Relaxed structures from a DFT study of In on Ge's site at the I3 (T2) stacking fault on (0001) in Ge (P63/mmc)

They can include metastable forms, forms that only their symmetry keeps from distorting, and reference structures, such as a clean host or a free molecule. Many lattices were held, and may come from another functional. Learned potentials proposed many of the starting structures, and made any amorphous part.

A periodic cell with the fault and a point defect at one site (191 Ge and 1 In atoms, charge -1), relaxed in r2SCAN:
192
Lattice="11.9986 -6.9274 0 0 13.8548 0 0 0 26.3789" pbc="T T T"
Ge 6.002 -3.466 0.023
Ge 10.004 -3.465 0.025
Ge 4.027 -0.015 0.009
Ge 8.003 0.001 0.023
Ge 2.001 3.497 0.009
Ge 5.995 3.462 0.025
Ge 9.998 3.462 0.024
Ge -0.001 6.931 0.023
Ge 4.002 6.931 0.023
Ge 7.997 6.928 0.024
Ge 11.971 6.912 0.009
Ge 2.001 10.397 0.025
Ge 10.015 -3.473 2.502
Ge 4.086 -0.049 2.458
Ge 8.029 -0.006 2.497
Ge 11.991 0.029 2.497
Ge 9.979 3.442 2.498
Ge 5.984 3.455 2.502
Ge 2.001 3.563 2.459
Ge 7.97 6.921 2.498
Ge 11.914 6.879 2.459
Ge 4.01 6.957 2.497
Ge 2 10.41 2.502
Ge 6.02 10.37 2.498
Ge 4.035 -2.324 3.309
Ge 8.01 -2.315 3.316
Ge 6.03 1.131 3.31
In 2 1.155 3.33
Ge 9.999 1.154 3.326
Ge 7.987 4.611 3.316
Ge 11.961 4.604 3.31
Ge 0.005 4.657 3.309
Ge 3.994 4.658 3.309
Ge 2 8.095 3.315
Ge 5.999 8.082 3.327
Ge 9.968 8.058 3.31
Ge 4.001 -2.296 5.788
Ge 8.001 -2.31 5.792
Ge 5.989 1.146 5.789
Ge 9.999 1.155 5.797
Ge 0.012 4.614 5.788
Ge 3.987 4.613 5.789
Ge 7.997 4.617 5.792
Ge 11.996 4.632 5.789
Ge 2 8.084 5.791
Ge 5.999 8.082 5.797
Ge 10.009 8.074 5.789
Ge 1.999 1.155 5.898
Ge 5.996 -3.46 6.622
Ge 10.005 -3.466 6.615
Ge 7.995 0.003 6.623
Ge 5.995 3.461 6.615
Ge 10.004 3.467 6.623
Ge 0.002 6.924 6.622
Ge 4 6.923 6.623
Ge 8.005 6.929 6.623
Ge 2.001 10.398 6.615
Ge 0.001 0.001 6.669
Ge 3.999 0.001 6.668
Ge 2 3.463 6.668
Ge 6 -3.463 9.098
Ge 10.002 -3.465 9.094
Ge 4.016 -0.009 9.129
Ge 7.999 -0.001 9.099
Ge 2 3.483 9.128
Ge 5.997 3.462 9.094
Ge 9.998 3.464 9.099
Ge 0 6.928 9.098
Ge 3.999 6.928 9.099
Ge 7.999 6.927 9.099
Ge 11.982 6.919 9.129
Ge 2 10.395 9.094
Ge 8.001 -2.311 9.925
Ge 11.991 -2.304 9.94
Ge 1.999 1.155 9.925
Ge 6.006 1.157 9.94
Ge 9.998 1.154 9.926
Ge 4.005 4.623 9.94
Ge 7.995 4.616 9.925
Ge 11.997 4.61 9.94
Ge 1.999 8.085 9.924
Ge 5.998 8.082 9.926
Ge 9.991 8.085 9.941
Ge 4 11.537 9.94
Ge 9.994 -5.768 12.389
Ge 8 -2.309 12.379
Ge 11.993 -2.306 12.388
Ge 2 1.156 12.377
Ge 6.005 1.16 12.388
Ge 9.999 1.155 12.38
Ge 4.006 4.621 12.388
Ge 7.999 4.619 12.379
Ge 2 8.083 12.378
Ge 5.999 8.083 12.38
Ge 0.001 11.54 12.388
Ge 3.999 11.54 12.388
Ge 7.995 -4.616 13.214
Ge 1.999 -1.153 13.21
Ge 5.999 -1.154 13.207
Ge 9.995 -1.152 13.214
Ge 0 2.309 13.211
Ge 3.999 2.309 13.211
Ge 8.002 2.312 13.214
Ge 2 5.773 13.206
Ge 6.003 5.775 13.214
Ge 9.998 5.773 13.208
Ge -0.001 9.233 13.214
Ge 3.999 9.233 13.214
Ge 7.998 -4.617 15.689
Ge 2 -1.154 15.686
Ge 5.999 -1.154 15.683
Ge 9.997 -1.153 15.688
Ge 0 2.309 15.686
Ge 3.999 2.31 15.687
Ge 8 2.31 15.689
Ge 2 5.773 15.682
Ge 6 5.774 15.689
Ge 9.998 5.773 15.684
Ge 0 9.236 15.688
Ge 3.999 9.235 15.688
Ge 9.999 -5.773 16.514
Ge 4.001 -2.308 16.514
Ge 7.998 -2.307 16.514
Ge 2 1.155 16.516
Ge 6 1.155 16.514
Ge 9.999 1.155 16.516
Ge 0.001 4.62 16.513
Ge 3.999 4.62 16.514
Ge 8 4.62 16.514
Ge 2 8.081 16.513
Ge 6 8.083 16.517
Ge 0 11.547 16.514
Ge 4 -2.308 18.965
Ge 7.997 -2.309 18.963
Ge 1.998 1.154 18.967
Ge 5.998 1.153 18.966
Ge 9.998 1.155 18.966
Ge 0.001 4.619 18.965
Ge 3.997 4.618 18.966
Ge 7.999 4.619 18.964
Ge 11.997 4.62 18.966
Ge 1.999 8.081 18.962
Ge 5.998 8.082 18.966
Ge 9.999 8.08 18.966
Ge 6 -3.463 19.792
Ge 9.998 -3.463 19.788
Ge 0.001 0.001 19.8
Ge 3.998 0.001 19.799
Ge 8 0 19.792
Ge 1.999 3.463 19.799
Ge 6 3.465 19.789
Ge 9.997 3.464 19.792
Ge 0 6.929 19.792
Ge 3.999 6.929 19.792
Ge 7.998 6.927 19.793
Ge 2 10.39 19.787
Ge 6.003 -3.464 22.264
Ge 9.997 -3.461 22.258
Ge 0.003 0.002 22.275
Ge 3.997 0.003 22.273
Ge 8.002 -0.001 22.264
Ge 2 3.461 22.274
Ge 6.003 3.466 22.26
Ge 9.997 3.464 22.264
Ge 0.001 6.931 22.264
Ge 4 6.931 22.264
Ge 7.997 6.926 22.264
Ge 2 10.389 22.258
Ge 9.993 -5.769 23.09
Ge 7.999 -2.309 23.101
Ge 11.993 -2.306 23.09
Ge 1.999 1.155 23.126
Ge 6.004 1.157 23.09
Ge 9.998 1.155 23.097
Ge 4.004 4.622 23.09
Ge 7.998 4.618 23.102
Ge 2 8.083 23.101
Ge 5.999 8.082 23.098
Ge 0 11.539 23.09
Ge 3.999 11.54 23.09
Ge 8.002 -2.31 25.574
Ge 11.994 -2.303 25.556
Ge 1.999 1.155 25.606
Ge 6.006 1.156 25.556
Ge 9.998 1.155 25.568
Ge 4.004 4.624 25.556
Ge 7.996 4.617 25.575
Ge 11.996 4.611 25.557
Ge 2 8.085 25.574
Ge 6 8.082 25.569
Ge 9.991 8.084 25.557
Ge 4.002 11.539 25.556

A periodic cell with the fault and a point defect at one site (191 Ge and 1 In atoms, charge -1), relaxed in r2SCAN:
192
Lattice="11.9986 -6.9274 0 0 13.8548 0 0 0 26.3789" pbc="T T T"
Ge 5.988 -3.457 0.013
Ge 9.963 -3.45 0.007
In 0 0 0.029
Ge 4.031 0.026 0.007
Ge 8 0 0.023
Ge 10.005 3.424 0.007
Ge 2.038 3.478 0.007
Ge 6.012 3.471 0.013
Ge 0.001 6.915 0.013
Ge 4.001 6.928 0.023
Ge 7.968 6.953 0.007
Ge 1.994 10.353 0.007
Ge 5.998 -3.462 2.489
Ge 9.998 -3.476 2.486
Ge 3.99 0.009 2.486
Ge 8 0 2.494
Ge 2.003 3.451 2.486
Ge 6.002 3.466 2.489
Ge 10.012 3.469 2.486
Ge 0.001 6.926 2.489
Ge 4 6.928 2.494
Ge 8.01 6.936 2.486
Ge 1.988 10.397 2.486
Ge 0.001 0 2.597
Ge 3.994 -2.306 3.312
Ge 8.003 -2.313 3.319
Ge 5.994 1.153 3.319
Ge 9.999 1.159 3.319
Ge 0 4.612 3.312
Ge 3.995 4.615 3.319
Ge 8.004 4.621 3.312
Ge 1.999 8.087 3.319
Ge 6.004 8.08 3.319
Ge 10 -5.773 3.366
Ge 1.998 1.154 3.366
Ge 0 11.547 3.366
Ge 9.982 -5.763 5.823
Ge 3.996 -2.306 5.789
Ge 7.998 -2.309 5.793
Ge 2.016 1.165 5.824
Ge 5.999 1.156 5.793
Ge 9.999 1.154 5.793
Ge 0 4.615 5.789
Ge 4 4.619 5.793
Ge 8.002 4.621 5.789
Ge 1.999 8.082 5.793
Ge 5.998 8.083 5.793
Ge 0 11.527 5.824
Ge 5.997 -3.461 6.623
Ge 9.998 -3.455 6.64
Ge 0.001 0.001 6.624
Ge 4.008 -0.002 6.64
Ge 8 0.001 6.623
Ge 2.002 3.473 6.639
Ge 6.003 3.466 6.623
Ge 9.993 3.459 6.64
Ge 0.001 6.925 6.623
Ge 4 6.929 6.623
Ge 7.992 6.926 6.64
Ge 2.007 10.387 6.639
Ge 5.998 -3.462 9.098
Ge 9.998 -3.458 9.109
Ge 0 0.001 9.097
Ge 4.003 -0.002 9.109
Ge 7.999 0.001 9.099
Ge 1.999 3.47 9.109
Ge 6 3.465 9.098
Ge 9.994 3.462 9.109
Ge 0 6.928 9.098
Ge 3.999 6.928 9.098
Ge 7.995 6.926 9.109
Ge 2.004 10.39 9.109
Ge 9.998 -5.772 9.929
Ge 4.001 -2.31 9.936
Ge 7.995 -2.307 9.93
Ge 11.997 -2.306 9.936
Ge 1.999 1.155 9.929
Ge 6 1.157 9.93
Ge 9.998 1.152 9.931
Ge 4.001 4.62 9.93
Ge 7.996 4.617 9.936
Ge 1.998 8.08 9.93
Ge 5.996 8.084 9.93
Ge -0.001 11.546 9.929
Ge 9.999 -5.771 12.38
Ge 4 -2.308 12.385
Ge 7.997 -2.307 12.381
Ge 2 1.156 12.38
Ge 6 1.158 12.381
Ge 10 1.154 12.381
Ge 0 4.621 12.385
Ge 4.001 4.62 12.381
Ge 7.998 4.619 12.385
Ge 1.999 8.082 12.381
Ge 5.998 8.085 12.381
Ge 0 11.547 12.38
Ge 7.999 -4.617 13.21
Ge 1.999 -1.153 13.211
Ge 5.999 -1.152 13.21
Ge 9.997 -1.154 13.21
Ge -0.001 2.31 13.211
Ge 3.999 2.31 13.21
Ge 8 2.309 13.21
Ge 2.001 5.773 13.21
Ge 5.998 5.776 13.21
Ge 9.999 5.774 13.211
Ge -0.001 9.238 13.21
Ge 3.998 9.237 13.21
Ge 8 -4.618 15.687
Ge 1.998 -1.153 15.687
Ge 5.999 -1.152 15.684
Ge 9.997 -1.155 15.684
Ge -0.001 2.309 15.687
Ge 3.998 2.309 15.687
Ge 8 2.309 15.684
Ge 2 5.773 15.684
Ge 5.999 5.776 15.684
Ge 9.999 5.774 15.687
Ge -0.001 9.239 15.687
Ge 3.997 9.237 15.684
Ge 10 -5.772 16.521
Ge 4.001 -2.308 16.509
Ge 7.997 -2.307 16.512
Ge 1.999 1.155 16.521
Ge 6.001 1.158 16.512
Ge 10 1.154 16.512
Ge 0 4.621 16.509
Ge 4.002 4.62 16.512
Ge 7.998 4.619 16.509
Ge 1.999 8.081 16.512
Ge 5.998 8.085 16.512
Ge 0 11.548 16.521
Ge 10.001 -5.775 18.974
Ge 4.001 -2.311 18.958
Ge 7.995 -2.308 18.962
Ge 11.997 -2.306 18.959
Ge 1.996 1.153 18.974
Ge 6 1.157 18.962
Ge 9.998 1.152 18.962
Ge 4.001 4.619 18.962
Ge 7.995 4.617 18.958
Ge 1.998 8.079 18.962
Ge 5.996 8.084 18.962
Ge -0.001 11.549 18.974
Ge 5.998 -3.463 19.796
Ge 9.998 -3.456 19.785
Ge 0 0.001 19.823
Ge 4.005 -0.002 19.785
Ge 7.999 0.001 19.792
Ge 2 3.471 19.785
Ge 5.999 3.465 19.796
Ge 9.993 3.46 19.785
Ge -0.001 6.927 19.796
Ge 3.999 6.928 19.792
Ge 7.993 6.925 19.785
Ge 2.005 10.388 19.785
Ge 5.997 -3.462 22.272
Ge 9.996 -3.457 22.254
Ge 0.001 0 22.305
Ge 4.007 0 22.254
Ge 8 0.001 22.265
Ge 2.003 3.471 22.254
Ge 6.003 3.466 22.272
Ge 9.995 3.458 22.254
Ge 0 6.924 22.272
Ge 4 6.928 22.265
Ge 7.992 6.927 22.254
Ge 2.005 10.386 22.254
Ge 9.97 -5.757 23.087
Ge 3.994 -2.306 23.101
Ge 7.997 -2.306 23.1
Ge 2.027 1.171 23.086
Ge 6.002 1.155 23.1
Ge 9.997 1.152 23.1
Ge 0 4.613 23.101
Ge 4.001 4.621 23.1
Ge 8.003 4.621 23.101
Ge 2.001 8.079 23.1
Ge 5.995 8.082 23.099
Ge 0 11.513 23.086
Ge 9.914 -5.725 25.536
Ge 2.084 1.203 25.535
Ge -0.001 11.448 25.535
Ge 3.983 -2.3 25.578
Ge 7.979 -2.287 25.574
Ge 9.989 1.125 25.574
Ge 6.029 1.16 25.575
Ge 0 4.599 25.579
Ge 4.02 4.641 25.574
Ge 8.015 4.627 25.578
Ge 2.009 8.053 25.574
Ge 5.969 8.088 25.574
